Relaxed crystal structures

SrAlO(BO3) (Pccn), relaxed in r2SCAN:
{"group": "Pccn", "cell": {"a": 8.897, "b": 14.252, "c": 5.799}, "sites": [["Sr", "8e", 0.0808, 0.1508, 0.21], ["Al", "8e", 0.209, 0.5713, 0.6289], ["B", "8e", 0.0978, 0.0873, 0.7138], ["O", "8e", 0.0263, 0.5384, 0.7192], ["O", "8e", 0.1164, 0.18, 0.7636], ["O", "8e", 0.1966, 0.6245, 0.3578], ["O", "8e", 0.2094, 0.0428, 0.586]]}

SrLaAlO4 (Cmcm), relaxed in r2SCAN:
{"group": "Cmcm", "cell": {"a": 5.311, "b": 12.585, "c": 5.314}, "sites": [["Sr", "4c", 0, 0.6053, 0.25], ["La", "4c", 0, 0.8891, 0.25], ["Al", "4c", 0, 0.254, 0.25], ["O", "8d", 0.25, 0.25, 0], ["O", "4c", 0, 0.4079, 0.25], ["O", "4c", 0, 0.0833, 0.25]]}

SrAl2O4 (Pnma), relaxed in r2SCAN:
{"group": "Pnma", "cell": {"a": 9.229, "b": 2.906, "c": 10.601}, "sites": [["Sr", "4c", 0.757, 0.25, 0.6575], ["Al", "4c", 0.4218, 0.25, 0.1011], ["Al", "4c", 0.4365, 0.25, 0.6064], ["O", "4c", 0.2012, 0.25, 0.1431], ["O", "4c", 0.1098, 0.25, 0.4853], ["O", "4c", 0.5256, 0.25, 0.7863], ["O", "4c", 0.4308, 0.25, 0.4274]]}

Sr2HfO4 (Pbca), relaxed in r2SCAN:
{"group": "Pbca", "cell": {"a": 5.812, "b": 5.747, "c": 12.751}, "sites": [["Hf", "4a", 0, 0, 0], ["Sr", "8c", 0.0123, 0.0165, 0.3504], ["O", "8c", 0.2198, 0.2808, 0.0164], ["O", "8c", 0.9478, 0.9888, 0.1625]]}

SrY2O4 (Fd-3m), relaxed in r2SCAN:
{"group": "Fd-3m", "origin": 2, "cell": {"a": 9.779}, "sites": [["Sr", "8a", 0.125, 0.125, 0.125], ["Y", "16d", 0.5, 0.5, 0.5], ["O", "32e", 0.2669, 0.2669, 0.2669]]}

SrYScO4 (P4122), relaxed in r2SCAN:
{"group": "P4_122", "cell": {"a": 6.742, "c": 9.46}, "sites": [["Sc", "4a", 0, 0.2367, 0], ["Y", "4b", 0.5, 0.2367, 0], ["Sr", "4c", 0.2512, 0.2512, 0.375], ["O", "8d", 0.9727, 0.2371, 0.2254], ["O", "8d", 0.5487, 0.2382, 0.2397]]}

SrCaHfO4 (P4122), relaxed in r2SCAN:
{"group": "P4_122", "cell": {"a": 6.849, "c": 9.33}, "sites": [["Hf", "4a", 0, 0.2442, 0], ["Ca", "4b", 0.5, 0.2398, 0], ["Sr", "4c", 0.2533, 0.2533, 0.375], ["O", "8d", 0.9758, 0.225, 0.2245], ["O", "8d", 0.5581, 0.2244, 0.2523]]}

Sr3Ca5Hf4O16 (C2), relaxed in r2SCAN:
{"group": "C2", "cell": {"a": 9.617, "b": 9.63, "c": 9.312, "beta": 89.85}, "sites": [["Hf", "4c", 0.8781, 0.1221, 0.6268], ["Hf", "4c", 0.8766, 0.8764, 0.8774], ["Ca", "4c", 0.1289, 0.3686, 0.6271], ["Ca", "4c", 0.6298, 0.1277, 0.8771], ["Ca", "2a", 0, 0.2495, 0], ["Sr", "2b", 0, 0.7469, 0.5], ["Sr", "4c", 0.7468, -0.0013, 0.2485], ["O", "4c", 0.8792, 0.1032, 0.8544], ["O", "4c", 0.9006, 0.8728, 0.1006], ["O", "4c", 0.1262, 0.8992, 0.3468], ["O", "4c", 0.1013, 0.1229, 0.5982], ["O", "4c", 0.1617, 0.3847, 0.8847], ["O", "4c", 0.6086, 0.1657, 0.1272], ["O", "4c", 0.8343, 0.6083, 0.3736], ["O", "4c", 0.3902, 0.8336, 0.6249]]}

SrMgHfO4 (Pmc21), relaxed in r2SCAN:
{"group": "Pmc2_1", "cell": {"a": 3.183, "b": 11.226, "c": 9.674}, "sites": [["Sr", "2a", 0, 0.4078, 0.755], ["Sr", "2b", 0.5, 0.1007, 0.244], ["Hf", "2a", 0, 0.8547, 0.4174], ["Mg", "2b", 0.5, 0.6421, 0.5751], ["Hf", "2a", 0, 0.3563, 0.4331], ["Mg", "2b", 0.5, 0.1354, 0.5712], ["O", "2a", 0, 0.9125, 0.2126], ["O", "2b", 0.5, 0.5971, 0.7963], ["O", "2a", 0, 0.229, 0.1083], ["O", "2b", 0.5, 0.2689, 0.8754], ["O", "2a", 0, 0.5266, 0.5197], ["O", "2b", 0.5, 0.9625, 0.4763], ["O", "2a", 0, 0.1764, 0.4241], ["O", "2b", 0.5, 0.3237, 0.5745]]}

SrLu2O4 (Fd-3m), relaxed in r2SCAN:
{"group": "Fd-3m", "origin": 2, "cell": {"a": 9.608}, "sites": [["Sr", "8a", 0.125, 0.125, 0.125], ["Lu", "16d", 0.5, 0.5, 0.5], ["O", "32e", 0.2677, 0.2677, 0.2677]]}
